Relaxed point defects in CaBi2O6 (P-31m)

Each is one defect in a periodic cell, named by the atoms that it adds and removes. Nearby atoms may have rearranged, and its site needn't be the most stable one. Unless it was free, the lattice is the bulk crystal's, which may come from another functional.

One interstitial K atom (Bi24Ca12KO72, charge +1), loosely relaxed in r2SCAN:
109
Lattice="5.5342 -9.5856 5.001 -11.0685 0 5.001 -5.5342 -9.5856 -5.001" pbc="T T T"
Bi -2.781 -11.17 -2.476
Bi -2.773 -7.993 -2.388
O -1.753 -16.09 -1.368
O -4.721 -14.376 -1.369
O -7.326 -12.641 -1.368
O -10.07 -11.295 -1.373
O -4.571 -11.287 -1.353
O -13.013 -9.534 -1.424
O -7.577 -9.545 -1.37
O -7.377 -6.503 -1.421
O -1.749 -12.633 -1.343
O -4.588 -7.857 -1.316
O -4.811 -4.798 -1.314
O -2.041 -9.618 -1.248
O -1.776 -3.001 -1.239
O -1.857 -6.57 -1.078
Ca -2.699 -14.33 -0.06
Ca -11.071 -9.707 -0.002
Ca -5.578 -9.559 -0.003
Ca -0.007 -9.668 0.056
Ca -2.838 -4.746 0.056
O -3.68 -16.155 1.072
O -6.313 -14.278 1.073
O -3.761 -12.583 1.232
O -0.949 -17.442 1.31
O -0.73 -14.384 1.311
O -9.317 -12.608 1.311
O -6.56 -11.265 1.309
O -1.001 -11.34 1.335
O -3.576 -9.564 1.344
O -3.788 -3.049 1.338
O -0.965 -1.702 1.347
O -12.069 -11.296 1.368
O -14.562 -9.545 1.364
O -9.125 -9.532 1.419
O -0.978 -7.89 1.362
O -6.589 -7.835 1.368
O -3.782 -6.503 1.366
O -6.319 -4.802 1.371
O -0.813 -4.791 1.363
O -11.953 -7.91 1.694
O -9.302 -6.39 1.707
O -11.957 -4.86 1.707
Bi -5.536 -15.974 1.995
Bi -2.765 -17.58 2.381
Bi -5.531 -12.768 2.376
Bi -0.002 -15.974 2.499
Bi -11.064 -12.776 2.498
Bi -0.001 -12.786 2.497
Bi -8.304 -11.184 2.499
Bi -2.784 -11.174 2.466
Bi 2.782 -11.176 2.529
Bi -2.762 -7.983 2.498
Bi 2.761 -7.984 2.499
Bi -5.537 -6.406 2.53
Bi 0.001 -6.389 2.498
Bi -5.541 -3.19 2.5
Bi -0.001 -3.198 2.498
Bi -2.755 -1.586 2.47
Bi -8.292 -7.989 2.618
Bi -11.075 -3.186 2.619
Bi -11.069 -6.391 3.001
O -4.654 -17.5 3.296
O -7.296 -15.979 3.298
O -4.646 -14.442 3.285
O -10.013 -17.421 3.632
O -10.283 -14.387 3.628
O -7.282 -12.72 3.578
O -1.786 -12.653 3.625
O -4.547 -11.37 3.627
O -1.991 -9.606 3.631
O -4.538 -7.898 3.65
O 0.976 -7.892 3.634
O -1.789 -6.484 3.633
O -10.044 -11.349 3.687
O 0.998 -11.34 3.66
O -7.503 -9.631 3.687
O 3.574 -9.565 3.652
O -4.788 -4.78 3.662
O -7.288 -3.022 3.685
O -10.046 -1.683 3.687
O -7.247 -6.549 3.762
O -9.989 -7.912 3.922
O -10.295 -4.694 3.924
Ca 0.003 -9.669 4.941
Ca -2.844 -4.755 4.941
Ca -11.027 -19.145 4.998
K -5.524 -15.958 4.998
Ca -8.413 -14.314 5
Ca -2.65 -14.309 4.997
Ca -5.535 -9.634 4.999
Ca -8.226 -4.754 5.056
O -1.084 -7.908 6.074
O 2.04 -9.62 6.241
O -3.819 -6.545 6.242
O -1.028 -11.352 6.311
O -3.567 -9.629 6.312
O -6.282 -4.781 6.339
O -9.23 -16.086 6.419
O -9.284 -12.656 6.371
O -3.789 -12.721 6.418
O -6.523 -11.373 6.369
O -9.078 -9.607 6.365
O -6.529 -7.898 6.351
O -9.277 -6.484 6.364
O -9.279 -3.055 6.364
Bi -2.777 -7.989 7.383
Bi -2.768 -11.184 7.498
Bi -5.531 -6.406 7.472

One interstitial Al atom (AlBi12Ca6O36, charge +3), loosely relaxed in r2SCAN:
55
Lattice="0 -9.5856 0 -8.3013 -4.7928 0 0 0 -10.002" pbc="T T T"
O -6.465 -11.351 -8.752
O -1.059 -7.911 -8.735
O -0.79 -4.713 -8.745
O -3.815 -3.052 -8.652
O -3.514 -9.549 -8.642
O -0.985 -1.768 -8.644
O -6.506 -7.945 -8.528
O -3.707 -6.459 -8.532
O -6.397 -4.779 -8.533
Bi -0.005 -6.387 -7.857
Bi -2.772 -11.182 -7.532
Bi -5.542 -12.77 -7.437
Bi -2.751 -7.994 -7.43
Bi -5.534 -6.391 -7.439
Bi -0.016 -3.205 -7.434
O -4.555 -11.275 -6.353
O -1.805 -3.096 -6.352
O -7.444 -12.444 -6.272
O -7.636 -9.804 -6.272
O -1.963 -9.599 -6.343
O -4.473 -7.794 -6.253
O -7.286 -6.604 -6.26
O -1.523 -6.504 -6.266
O -4.844 -4.767 -6.262
Ca -5.438 -9.529 -5.024
Al -0.001 -6.39 -5.022
Ca -2.868 -4.736 -5.02
Ca -0.004 -0.113 -5.019
O -6.783 -11.293 -3.778
O -3.461 -9.561 -3.781
O -0.859 -7.658 -3.772
O -0.665 -5.017 -3.774
O -3.831 -3 -3.787
O -1.023 -1.815 -3.784
O -6.505 -7.887 -3.691
O -3.753 -6.479 -3.689
O -6.346 -4.803 -3.696
Bi -5.555 -12.78 -2.615
Bi -2.77 -11.181 -2.598
Bi -8.295 -8.005 -2.611
Bi -2.761 -7.973 -2.608
Bi -5.536 -6.388 -2.512
Bi -0.003 -6.392 -2.184
O -4.6 -11.248 -1.508
O -1.91 -9.567 -1.506
O -1.798 -3.147 -1.507
O -4.494 -7.848 -1.402
O -7.326 -6.561 -1.406
O -4.796 -4.753 -1.403
O -7.241 -12.7 -1.3
O -7.519 -9.508 -1.299
O -1.846 -6.55 -1.294
Ca -5.426 -9.521 -0.02
Ca -2.882 -4.73 -0.021
Ca -0.001 -0.125 -0.019

One interstitial Al atom (AlBi12Ca6O36, charge +1), loosely relaxed in r2SCAN:
55
Lattice="0 -9.5856 0 -8.3013 -4.7928 0 0 0 -10.002" pbc="T T T"
O -3.492 -9.596 -8.727
O -6.541 -7.88 -8.713
O -3.746 -6.56 -8.702
O -6.288 -4.818 -8.71
O -3.792 -3.068 -8.737
O -1.004 -1.821 -8.731
O -6.629 -11.28 -8.498
O -0.895 -7.811 -8.506
O -0.737 -4.95 -8.511
Bi -2.761 -1.626 -7.568
Bi -8.286 -8.01 -7.508
Bi -2.777 -8.02 -7.502
Bi -5.527 -6.422 -7.531
Bi -5.516 -3.239 -7.526
Bi -8.298 -11.21 -7.014
O -4.518 -11.348 -6.401
O -1.978 -9.629 -6.402
O -4.562 -7.922 -6.399
O -7.308 -6.517 -6.403
O -4.732 -4.83 -6.4
O -1.776 -3.089 -6.402
O -7.226 -12.784 -6.233
O -7.44 -9.514 -6.232
O -1.892 -6.536 -6.219
Ca -5.433 -9.665 -4.958
Ca -2.824 -4.694 -4.977
Ca -0.04 -0.105 -4.973
O -0.754 -4.861 -3.856
O -6.471 -7.926 -3.754
O -0.857 -7.808 -3.797
O -3.719 -6.524 -3.785
O -6.69 -11.319 -3.74
O -3.45 -9.608 -3.709
O -6.344 -4.834 -3.738
O -3.842 -3.008 -3.694
O -1.018 -1.802 -3.686
Al -0.072 -6.331 -3.11
Bi -8.288 -8.129 -2.662
Bi -2.606 -7.968 -2.68
Bi -5.669 -12.741 -2.612
Bi -5.49 -6.42 -2.64
Bi -2.773 -1.627 -2.491
O -1.547 -6.394 -1.686
O -7.468 -9.821 -1.627
O -4.837 -4.775 -1.465
O -7.403 -12.804 -1.4
O -4.606 -11.294 -1.398
O -1.928 -9.575 -1.411
O -4.341 -7.765 -1.441
O -7.223 -6.746 -1.429
O -1.746 -3.158 -1.412
Bi -8.259 -11.251 -0.175
Ca -5.316 -9.388 -0.156
Ca -8.204 -5.128 -0.139
Ca -2.997 -4.746 -0.13

One interstitial Al atom (AlBi12Ca6O36, charge +2, atomic moments summing to 0.9 μB), loosely relaxed in r2SCAN:
55
Lattice="0 -9.5856 0 -8.3013 -4.7928 0 0 0 -10.002" pbc="T T T"
O -3.474 -9.594 -8.758
O -3.804 -3.055 -8.765
O -1.01 -1.84 -8.765
O -6.533 -7.882 -8.711
O -3.75 -6.554 -8.702
O -6.294 -4.823 -8.707
O -6.66 -11.265 -8.554
O -0.862 -7.79 -8.566
O -0.732 -4.991 -8.577
Bi -2.759 -1.626 -7.594
Bi -8.283 -8.003 -7.538
Bi -2.786 -8.022 -7.532
Bi -5.528 -6.421 -7.511
Bi -5.511 -3.248 -7.549
Bi -8.298 -11.214 -7.001
O -4.539 -11.328 -6.446
O -1.948 -9.618 -6.45
O -4.55 -7.924 -6.4
O -7.318 -6.525 -6.404
O -4.733 -4.821 -6.395
O -1.78 -3.121 -6.448
O -7.209 -12.773 -6.243
O -7.465 -9.505 -6.245
O -1.892 -6.558 -6.235
Ca -5.432 -9.663 -4.959
Ca -2.816 -4.696 -4.974
Ca -0.045 -0.103 -4.97
O -0.867 -7.797 -3.766
O -0.739 -4.877 -3.814
O -6.689 -11.321 -3.72
O -3.444 -9.602 -3.72
O -6.466 -7.948 -3.723
O -3.703 -6.498 -3.744
O -6.372 -4.823 -3.702
O -3.846 -3.007 -3.705
O -1.015 -1.814 -3.698
Al -0.058 -6.345 -3.068
Bi -2.615 -7.976 -2.663
Bi -5.656 -12.733 -2.601
Bi -8.292 -8.124 -2.646
Bi -5.495 -6.416 -2.623
Bi -2.77 -1.626 -2.508
O -7.463 -9.856 -1.559
O -1.519 -6.396 -1.606
O -7.429 -12.761 -1.358
O -4.596 -11.295 -1.4
O -1.929 -9.58 -1.413
O -4.333 -7.748 -1.423
O -7.223 -6.763 -1.409
O -4.869 -4.763 -1.441
O -1.749 -3.16 -1.418
Ca -5.309 -9.387 -0.166
Bi -8.254 -11.244 -0.136
Ca -8.21 -5.13 -0.141
Ca -3.005 -4.742 -0.137

One interstitial C atom (Bi12CCa6O36, charge +2), loosely relaxed in r2SCAN:
55
Lattice="0 -9.5856 0 -8.3013 -4.7928 0 0 0 -10.002" pbc="T T T"
Ca -5.403 -9.55 -9.981
Ca -8.277 -14.278 -9.94
O -6.448 -11.337 -8.769
O -3.443 -9.632 -8.725
O -6.49 -7.892 -8.658
O -6.255 -4.834 -8.7
O -3.714 -3.138 -8.689
O -0.938 -1.768 -8.696
O -1.014 -7.803 -8.579
O -0.843 -4.829 -8.589
O -3.649 -6.507 -8.529
Bi -8.157 -11.16 -7.612
Bi -5.496 -3.23 -7.573
Bi -2.721 -1.664 -7.564
Bi -2.779 -8.101 -7.487
Bi -8.263 -8.006 -7.502
Bi -5.515 -6.428 -7.514
O -7.288 -12.646 -6.42
O -4.49 -11.366 -6.399
O -1.936 -9.655 -6.38
O -7.461 -9.618 -6.379
O -1.731 -3.076 -6.355
O -4.511 -7.908 -6.333
O -7.258 -6.576 -6.335
O -4.855 -4.816 -6.347
O -1.665 -6.625 -6.102
Ca -8.195 -4.903 -5.06
Ca -3.059 -4.503 -5.059
Ca -5.496 -9.625 -4.971
C -1.296 -6.658 -4.812
O -1.149 -5.523 -4.261
O -1.12 -7.766 -4.18
O -3.49 -9.529 -3.653
O -3.734 -6.524 -3.703
O -6.242 -4.723 -3.713
O -3.779 -2.93 -3.684
O -6.462 -11.242 -3.606
O -6.568 -7.834 -3.559
O -0.932 -1.79 -3.614
Bi -5.518 -12.707 -2.486
Bi -2.734 -11.158 -2.508
Bi -5.48 -6.285 -2.548
Bi -2.848 -7.973 -2.414
Bi -8.175 -10.978 -2.214
Bi -8.18 -7.763 -2.2
O -1.85 -9.554 -1.436
O -4.651 -4.725 -1.423
O -1.789 -3.133 -1.375
O -7.261 -12.665 -1.311
O -4.463 -11.256 -1.322
O -4.603 -7.785 -1.322
O -1.857 -6.613 -1.276
O -7.205 -6.241 -1.282
O -7.459 -9.307 -1.026
Ca -2.794 -4.844 -0.005

One interstitial C atom (Bi12CCa6O36, charge +4), loosely relaxed in r2SCAN:
55
Lattice="0 -9.5856 0 -8.3013 -4.7928 0 0 0 -10.002" pbc="T T T"
Ca -5.455 -9.554 -9.971
Ca -2.739 -4.8 -9.97
Ca -0.018 -9.582 -9.881
O -6.462 -11.345 -8.803
O -3.461 -9.618 -8.727
O -6.507 -7.901 -8.656
O -6.273 -4.838 -8.712
O -3.71 -3.116 -8.704
O -0.975 -1.787 -8.694
O -1.036 -7.771 -8.557
O -0.801 -4.82 -8.612
O -3.634 -6.474 -8.512
Bi -8.138 -11.148 -7.617
Bi -5.49 -3.232 -7.603
Bi -2.804 -8.094 -7.487
Bi -8.28 -7.996 -7.484
Bi -5.523 -6.419 -7.522
Bi -2.74 -1.649 -7.544
O -7.275 -12.621 -6.425
O -4.523 -11.346 -6.418
O -7.485 -9.614 -6.359
O -1.941 -9.618 -6.363
O -4.51 -7.871 -6.31
O -7.253 -6.583 -6.33
O -4.883 -4.801 -6.34
O -1.75 -3.072 -6.339
O -1.625 -6.536 -5.892
Ca -8.15 -4.866 -5.124
Ca -3.047 -4.542 -5.079
Ca -5.519 -9.628 -5.032
C -1.171 -6.57 -4.678
O -0.939 -5.455 -4.051
O -0.966 -7.685 -4.01
O -3.526 -9.525 -3.709
O -3.726 -6.502 -3.651
O -3.844 -2.907 -3.743
O -0.96 -1.75 -3.725
O -6.527 -7.849 -3.568
O -6.253 -4.722 -3.641
O -6.579 -11.261 -3.526
Bi -2.746 -11.142 -2.591
Bi -2.882 -8 -2.456
Bi -5.497 -6.296 -2.48
Bi -8.229 -7.768 -2.375
Bi -5.469 -3.16 -2.441
Bi -8.19 -11.197 -2.241
O -1.839 -9.529 -1.505
O -1.794 -3.142 -1.496
O -4.459 -11.248 -1.354
O -1.743 -6.561 -1.401
O -4.648 -4.746 -1.355
O -7.269 -12.736 -1.272
O -7.621 -9.472 -1.298
O -4.552 -7.77 -1.27
O -7.249 -6.369 -1.273

One interstitial C atom (Bi12CCa6O36), loosely relaxed in r2SCAN:
55
Lattice="0 -9.5856 0 -8.3013 -4.7928 0 0 0 -10.002" pbc="T T T"
O -6.424 -7.875 -8.688
O -0.854 -7.822 -8.692
O -3.702 -6.525 -8.705
O -0.665 -4.917 -8.686
O -6.149 -4.802 -8.747
O -6.501 -11.338 -8.649
O -3.37 -9.623 -8.647
O -3.693 -2.985 -8.622
O -0.924 -1.706 -8.599
Bi -8.211 -8.033 -7.587
Bi -2.667 -7.972 -7.569
Bi -5.437 -6.396 -7.52
Bi -5.441 -3.233 -7.499
Bi -2.682 -1.61 -7.396
Bi -8.187 -11.237 -7.329
O -7.244 -12.863 -6.421
O -4.43 -7.886 -6.404
O -7.209 -6.594 -6.4
O -1.713 -6.518 -6.353
O -4.61 -4.811 -6.386
O -4.528 -11.296 -6.314
O -7.452 -9.575 -6.301
O -1.933 -9.557 -6.33
O -1.637 -3.119 -6.345
Ca -8.272 -5.056 -5.066
Ca -5.396 -9.439 -5.036
Ca -2.503 -4.863 -4.784
O -7.519 -11.59 -4.153
O -1.13 -7.906 -3.891
O -6.303 -4.889 -3.921
O -6.551 -7.935 -3.726
O -3.761 -6.561 -3.734
O -3.461 -3.118 -3.673
O -3.52 -9.613 -3.598
O -0.936 -1.828 -3.642
C -8.288 -12.238 -3.437
Bi -5.465 -12.643 -2.893
O -0.892 -5.054 -2.937
Bi -5.607 -6.353 -2.644
Bi -2.842 -7.956 -2.453
Bi -8.245 -8.115 -2.448
Bi -2.647 -1.615 -2.427
O -7.969 -12.604 -2.203
O -7.349 -6.455 -1.468
O -5.012 -4.672 -1.528
O -1.909 -9.495 -1.351
O -4.665 -7.84 -1.436
O -4.385 -11.34 -1.312
O -7.142 -9.337 -1.167
O -1.643 -2.982 -1.153
O -2.276 -6.469 -1.123
Bi -0.184 -6.147 -0.739
Ca -3.215 -4.588 -0.177
Ca -5.237 -9.564 -0.01
Ca -8.269 -4.975 -0.024

One interstitial C atom (Bi12CCa6O36, charge +1, atomic moments summing to 0.9 μB), loosely relaxed in r2SCAN:
55
Lattice="0 -9.5856 0 -8.3013 -4.7928 0 0 0 -10.002" pbc="T T T"
O -3.434 -9.62 -8.69
O -6.514 -7.864 -8.728
O -3.733 -6.551 -8.707
O -6.283 -4.796 -8.715
O -3.797 -2.997 -8.7
O -1.004 -1.825 -8.689
O -0.719 -5.004 -8.617
O -6.592 -11.296 -8.514
O -0.867 -7.853 -8.549
Bi -8.265 -8.061 -7.569
Bi -5.497 -6.41 -7.551
Bi -2.736 -8.008 -7.536
Bi -5.503 -3.232 -7.501
Bi -2.744 -1.632 -7.477
Bi -8.268 -11.25 -7.112
O -1.961 -9.612 -6.368
O -4.517 -7.903 -6.414
O -7.269 -6.592 -6.424
O -4.69 -4.827 -6.412
O -1.721 -3.134 -6.407
O -7.235 -12.831 -6.269
O -4.539 -11.323 -6.344
O -7.459 -9.547 -6.268
O -1.838 -6.554 -6.262
Ca -8.277 -5.034 -5.077
Ca -5.393 -9.508 -5.007
Ca -2.72 -4.762 -4.944
O -7.142 -11.541 -3.893
O -0.869 -7.722 -3.859
O -6.252 -4.883 -3.838
O -3.618 -2.929 -3.786
O -3.392 -9.456 -3.661
O -6.496 -7.975 -3.706
O -3.743 -6.497 -3.693
O -0.897 -4.847 -3.653
O -0.925 -1.722 -3.651
C -8.05 -12.197 -3.299
Bi -5.409 -3.194 -2.717
Bi -5.595 -6.447 -2.588
Bi -0.032 -3.413 -2.601
Bi -2.654 -11.093 -2.513
Bi -2.692 -7.832 -2.477
O -7.803 -12.687 -2.106
O -7.362 -6.615 -1.476
O -4.509 -11.211 -1.447
O -1.889 -9.442 -1.357
O -4.493 -7.794 -1.385
O -4.909 -4.796 -1.412
O -1.766 -3.013 -1.326
O -7.336 -9.486 -1.23
O -1.937 -6.331 -1.245
Bi -8.284 -11.156 -0.381
Ca -5.308 -9.446 -0.061
Ca -3.035 -4.661 -0.095
Ca -8.286 -5.121 -0.036

One interstitial C atom (Bi12CCa6O36, charge +3, atomic moments summing to 0.8 μB), loosely relaxed in r2SCAN:
55
Lattice="0 -9.5856 0 -8.3013 -4.7928 0 0 0 -10.002" pbc="T T T"
Ca -8.274 -4.815 -9.971
Ca -2.84 -4.745 -9.964
Ca -5.56 -9.634 -9.894
O -0.779 -4.75 -8.768
O -3.506 -9.559 -8.68
O -6.504 -7.827 -8.694
O -3.771 -3 -8.71
O -0.967 -1.693 -8.689
O -6.569 -11.401 -8.554
O -0.937 -7.913 -8.593
O -3.734 -6.503 -8.642
O -6.391 -4.726 -8.506
Bi -8.281 -7.965 -7.575
Bi -0.093 -6.306 -7.598
Bi -2.723 -11.157 -7.537
Bi -2.758 -7.991 -7.479
Bi -5.506 -6.383 -7.507
Bi -5.424 -3.195 -7.466
O -4.51 -11.272 -6.355
O -7.541 -9.607 -6.413
O -1.742 -3.064 -6.404
O -1.99 -9.59 -6.335
O -4.501 -7.812 -6.323
O -7.235 -6.622 -6.339
O -1.753 -6.503 -6.342
O -4.732 -4.787 -6.307
O -7.288 -12.555 -5.972
Ca -5.506 -9.458 -5.08
Ca -2.728 -4.791 -4.984
Ca -0.069 -0.385 -5.049
C -7.466 -12.159 -4.73
O -6.595 -11.441 -4.086
O -0.242 -7.758 -4.139
O -3.522 -9.551 -3.668
O -6.608 -7.865 -3.673
O -6.314 -4.792 -3.681
O -3.816 -3.091 -3.684
O -1.086 -1.872 -3.715
O -3.768 -6.575 -3.563
O -0.803 -4.857 -3.556
Bi -5.636 -6.42 -2.508
Bi -0.051 -3.217 -2.459
Bi -2.795 -1.618 -2.548
Bi -5.476 -3.305 -2.441
Bi -3.003 -8.05 -2.285
Bi -0.117 -6.354 -2.181
O -4.638 -11.234 -1.469
O -1.904 -9.596 -1.439
O -7.402 -6.47 -1.389
O -7.215 -12.702 -1.327
O -7.482 -9.524 -1.262
O -4.758 -7.921 -1.269
O -4.791 -4.889 -1.296
O -1.849 -3.063 -1.339
O -1.937 -6.649 -1.156

One interstitial Ni atom (Bi12Ca6NiO36, charge +2, atomic moments summing to 1.9 μB), loosely relaxed in r2SCAN:
55
Lattice="0 -9.5856 0 -8.3013 -4.7928 0 0 0 -10.002" pbc="T T T"
Ca -2.77 -4.791 -9.973
Ca -5.534 -9.582 -9.936
Ca -0.004 -9.587 -9.696
O -6.55 -11.341 -8.697
O -3.502 -9.583 -8.695
O -6.552 -7.821 -8.696
O -3.756 -6.501 -8.653
O -6.277 -4.788 -8.65
O -0.797 -4.788 -8.651
O -3.753 -3.08 -8.652
O -1.013 -7.828 -8.65
O -1.014 -1.752 -8.647
Bi -5.522 -12.77 -7.505
Bi -2.781 -11.186 -7.5
Bi -2.779 -7.979 -7.503
Bi -5.524 -6.393 -7.504
Bi -0.001 -6.371 -7.506
Bi 0 -3.207 -7.502
O -7.289 -12.619 -6.36
O -4.549 -11.292 -6.354
O -7.505 -9.583 -6.357
O -2.025 -9.582 -6.356
O -4.547 -7.87 -6.356
O -7.289 -6.543 -6.357
O -1.751 -6.55 -6.313
O -4.801 -4.789 -6.312
O -1.752 -3.03 -6.31
Ca -8.298 -14.37 -5.31
Ca -2.768 -4.79 -5.071
Ca -5.533 -9.58 -5.035
O -3.767 -6.526 -3.684
O -0.768 -4.789 -3.681
O -3.765 -3.056 -3.681
O -6.516 -11.285 -3.614
O -3.573 -9.583 -3.606
O -0.877 -8.068 -3.55
O -6.516 -7.884 -3.606
O -6.552 -4.792 -3.554
O -0.875 -1.513 -3.546
Bi -5.521 -12.771 -2.506
Bi -2.781 -11.186 -2.499
Ni 0.001 -9.583 -2.502
Bi -2.782 -7.98 -2.501
Bi -5.52 -6.395 -2.504
Bi 0.001 -6.371 -2.505
Bi -0.001 -3.21 -2.5
O -7.426 -12.86 -1.458
O -7.424 -6.306 -1.454
O -1.752 -9.581 -1.449
O -1.787 -6.49 -1.399
O -4.729 -4.79 -1.401
O -1.786 -3.088 -1.392
O -4.537 -11.317 -1.324
O -7.534 -9.585 -1.324
O -4.535 -7.848 -1.322

One interstitial Ni atom (Bi12Ca6NiO36, charge +4), loosely relaxed in r2SCAN:
55
Lattice="0 -9.5856 0 -8.3013 -4.7928 0 0 0 -10.002" pbc="T T T"
O -6.473 -11.37 -8.743
O -3.519 -9.55 -8.658
O -1.075 -7.895 -8.724
O -0.766 -4.71 -8.737
O -3.81 -3.055 -8.671
O -0.984 -1.763 -8.659
O -6.488 -7.971 -8.488
O -3.695 -6.438 -8.491
O -6.424 -4.783 -8.494
Bi -0.004 -6.388 -7.84
Bi -2.773 -11.181 -7.55
Bi -5.517 -3.186 -7.451
Bi -2.768 -8.015 -7.436
Bi -5.535 -6.394 -7.402
Bi -0.022 -3.183 -7.446
O -4.553 -11.275 -6.365
O -1.962 -9.605 -6.352
O -1.808 -3.097 -6.368
O -7.517 -12.463 -6.234
O -7.586 -9.86 -6.233
O -4.456 -7.786 -6.224
O -7.289 -6.622 -6.235
O -1.504 -6.432 -6.229
O -4.861 -4.755 -6.238
Ca -5.45 -9.537 -5.023
Ni -0.001 -6.392 -5.016
Ca -2.859 -4.741 -5.023
Ca -0.001 -0.1 -5.02
O -6.802 -11.222 -3.803
O -3.445 -9.547 -3.813
O -0.785 -7.673 -3.802
O -0.718 -5.071 -3.801
O -3.849 -2.992 -3.818
O -1.021 -1.834 -3.816
O -6.503 -7.884 -3.684
O -3.758 -6.477 -3.681
O -6.344 -4.803 -3.687
Bi -2.771 -11.179 -2.643
Bi -8.284 -7.98 -2.603
Bi -2.79 -7.976 -2.599
Bi -5.537 -3.214 -2.602
Bi -5.538 -6.387 -2.496
Bi -0.001 -6.392 -2.189
O -4.612 -11.217 -1.556
O -1.88 -9.568 -1.554
O -1.814 -3.166 -1.55
O -4.5 -7.85 -1.386
O -7.328 -6.553 -1.392
O -4.787 -4.756 -1.388
O -7.224 -12.684 -1.301
O -7.54 -9.5 -1.306
O -1.84 -6.575 -1.298
Ca -5.439 -9.531 -0.02
Ca -2.866 -4.741 -0.021
Ca -0.004 -0.108 -0.02

One interstitial Ni atom (Bi12Ca6NiO36, atomic moments summing to 3.6 μB), relaxed in r2SCAN:
55
Lattice="0 -9.5856 0 -8.3013 -4.7928 0 0 0 -10.002" pbc="T T T"
Ca -5.54 -9.594 -9.973
Ca -8.285 -4.798 -9.731
O -6.543 -11.341 -8.688
O -3.51 -9.591 -8.698
O -6.553 -7.826 -8.702
O -1 -7.841 -8.655
O -3.752 -6.492 -8.656
O -6.272 -4.785 -8.645
O -0.812 -4.79 -8.647
O -3.753 -3.095 -8.639
O -1.005 -1.736 -8.641
Bi -5.523 -12.77 -7.488
Bi -2.778 -7.981 -7.521
Bi -5.522 -6.398 -7.503
Bi -0.001 -6.374 -7.507
Bi -0.001 -3.209 -7.502
Bi -2.78 -1.607 -7.501
O -7.303 -12.635 -6.356
O -4.552 -11.281 -6.352
O -7.489 -9.586 -6.363
O -2.028 -9.58 -6.361
O -4.544 -7.886 -6.365
O -7.296 -6.534 -6.36
O -1.758 -6.55 -6.324
O -4.793 -4.794 -6.308
O -1.752 -3.038 -6.305
Ca -0.014 -9.584 -5.277
Ca -5.524 -9.574 -4.992
Ca -2.761 -4.805 -5.036
O -6.53 -11.292 -3.658
O -6.427 -7.873 -3.657
O -3.751 -6.492 -3.673
O -0.815 -4.894 -3.71
O -3.749 -3.046 -3.716
O -3.586 -9.57 -3.59
O -0.889 -8.066 -3.558
O -6.544 -4.782 -3.588
O -0.914 -1.436 -3.576
Bi -5.505 -12.756 -2.534
Bi -2.775 -11.187 -2.492
Ni -0.001 -9.573 -2.503
Bi -2.797 -7.962 -2.477
Bi -5.528 -6.392 -2.51
Bi 0 -6.386 -2.503
Bi -0.002 -3.243 -2.499
O -7.414 -12.859 -1.451
O -1.76 -9.566 -1.418
O -1.778 -6.498 -1.356
O -7.385 -6.23 -1.427
O -4.712 -4.784 -1.417
O -4.556 -11.286 -1.333
O -7.487 -9.69 -1.292
O -4.551 -7.837 -1.291
O -1.871 -3.079 -1.335
Ca -2.78 -4.785 -0.012

One interstitial Ni atom (Bi12Ca6NiO36, charge +1, atomic moments summing to 2.8 μB), loosely relaxed in r2SCAN:
55
Lattice="0 -9.5856 0 -8.3013 -4.7928 0 0 0 -10.002" pbc="T T T"
Ca -5.534 -9.582 -9.962
Ca -2.77 -4.792 -9.999
Ca -0.004 -0.002 -9.713
O -6.548 -11.336 -8.696
O -3.506 -9.583 -8.693
O -6.55 -7.825 -8.696
O -3.752 -6.495 -8.651
O -3.749 -3.086 -8.651
O -1.009 -7.834 -8.645
O -6.282 -4.787 -8.646
O -0.803 -4.788 -8.648
O -1.012 -1.746 -8.644
Bi -5.52 -12.768 -7.506
Bi -2.783 -11.187 -7.501
Bi -2.781 -7.979 -7.503
Bi -5.523 -6.394 -7.505
Bi 0.001 -6.371 -7.505
Bi 0 -3.207 -7.502
O -7.29 -12.625 -6.362
O -4.553 -11.285 -6.356
O -7.499 -9.583 -6.36
O -2.02 -9.583 -6.36
O -4.55 -7.876 -6.357
O -7.293 -6.537 -6.361
O -1.752 -6.546 -6.313
O -4.796 -4.789 -6.315
O -1.754 -3.035 -6.312
Ca -8.298 -14.37 -5.293
Ca -5.532 -9.58 -5.009
Ca -2.768 -4.79 -5.046
O -3.763 -6.517 -3.692
O -0.776 -4.789 -3.688
O -3.761 -3.064 -3.689
O -6.515 -11.28 -3.626
O -3.575 -9.583 -3.615
O -0.874 -8.073 -3.558
O -6.514 -7.886 -3.619
O -6.558 -4.792 -3.559
O -0.872 -1.507 -3.555
Bi -5.521 -12.769 -2.506
Bi -2.782 -11.189 -2.498
Ni 0 -9.583 -2.502
Bi -2.783 -7.978 -2.501
Bi -5.518 -6.397 -2.504
Bi 0.001 -6.371 -2.505
Bi -0.001 -3.211 -2.5
O -7.43 -12.867 -1.449
O -1.744 -9.582 -1.444
O -1.788 -6.488 -1.387
O -7.427 -6.3 -1.446
O -4.727 -4.791 -1.391
O -1.787 -3.093 -1.38
O -4.541 -11.31 -1.316
O -7.526 -9.585 -1.317
O -4.539 -7.857 -1.313
